Relaxed crystal structures

AgMg2GaS4 (I-42m), relaxed in HSE06:
{"group": "I-42m", "cell": {"a": 5.747, "c": 10.773}, "sites": [["Ag", "2a", 0, 0, 0], ["Mg", "4d", 0, 0.5, 0.25], ["Ga", "2b", 0, 0, 0.5], ["S", "8i", 0.228, 0.228, 0.3759]]}

Na3Mg2SbS6 (C2/m), relaxed in HSE06:
{"group": "C2/m", "cell": {"a": 6.49, "b": 11.239, "c": 6.952, "beta": 108.18}, "sites": [["Na", "2a", 0, 0, 0], ["Na", "4g", 0, 0.3344, 0], ["Mg", "4h", 0, 0.1667, 0.5], ["Sb", "2d", 0, 0.5, 0.5], ["S", "4i", 0.2506, 0, 0.711], ["S", "8j", 0.2311, 0.3398, 0.7138]]}

Na3Mg2SbS6 (C2/m), relaxed in r2SCAN:
{"group": "C2/m", "cell": {"a": 6.502, "b": 11.26, "c": 6.936, "beta": 108.25}, "sites": [["Na", "2a", 0, 0, 0], ["Na", "4g", 0, 0.3343, 0], ["Mg", "4h", 0, 0.1667, 0.5], ["Sb", "2d", 0, 0.5, 0.5], ["S", "4i", 0.2498, 0, 0.7131], ["S", "8j", 0.2324, 0.339, 0.7155]]}

Mg4HgS5 (Cmc21), relaxed in HSE06:
{"group": "Cmc2_1", "cell": {"a": 4.064, "b": 35.069, "c": 6.542}, "sites": [["Mg", "4a", 0, 0.066, -0.0019], ["Mg", "4a", 0, 0.2653, 0.0006], ["Mg", "4a", 0, 0.4677, 0], ["Mg", "4a", 0, 0.6669, -0.0028], ["Hg", "4a", 0, 0.8675, 0.0019], ["S", "4a", 0, 0.0636, 0.3743], ["S", "4a", 0, 0.2669, 0.3768], ["S", "4a", 0, 0.4662, 0.3761], ["S", "4a", 0, 0.6692, 0.3715], ["S", "4a", 0, 0.867, 0.3931]]}

Mg5SeS4 (I4/mmm), relaxed in HSE06:
{"group": "I4/mmm", "cell": {"a": 3.717, "c": 26.241}, "sites": [["Mg", "2a", 0, 0, 0], ["Mg", "4e", 0, 0, 0.2003], ["Mg", "4e", 0, 0, 0.3963], ["Se", "2b", 0, 0, 0.5], ["S", "4e", 0, 0, 0.1018], ["S", "4e", 0, 0, 0.2989]]}

Mg5SeS4 (R-3m), relaxed in HSE06:
{"group": "R-3m", "cell": {"a": 3.713, "c": 45.484}, "sites": [["Se", "3a", 0, 0, 0], ["Mg", "6c", 0, 0, 0.1011], ["S", "6c", 0, 0, 0.1995], ["Mg", "6c", 0, 0, 0.2979], ["S", "6c", 0, 0, 0.4016], ["Mg", "3b", 0, 0, 0.5]]}

Na2Mg3SnS6 (C2/m), relaxed in HSE06:
{"group": "C2/m", "cell": {"a": 6.465, "b": 11.355, "c": 6.64, "beta": 109.49}, "sites": [["Mg", "2a", 0, 0, 0], ["Na", "4g", 0, 0.3334, 0], ["Mg", "4h", 0, 0.161, 0.5], ["Sn", "2d", 0, 0.5, 0.5], ["S", "4i", 0.2423, 0, 0.7314], ["S", "8j", 0.249, 0.3436, 0.7291]]}
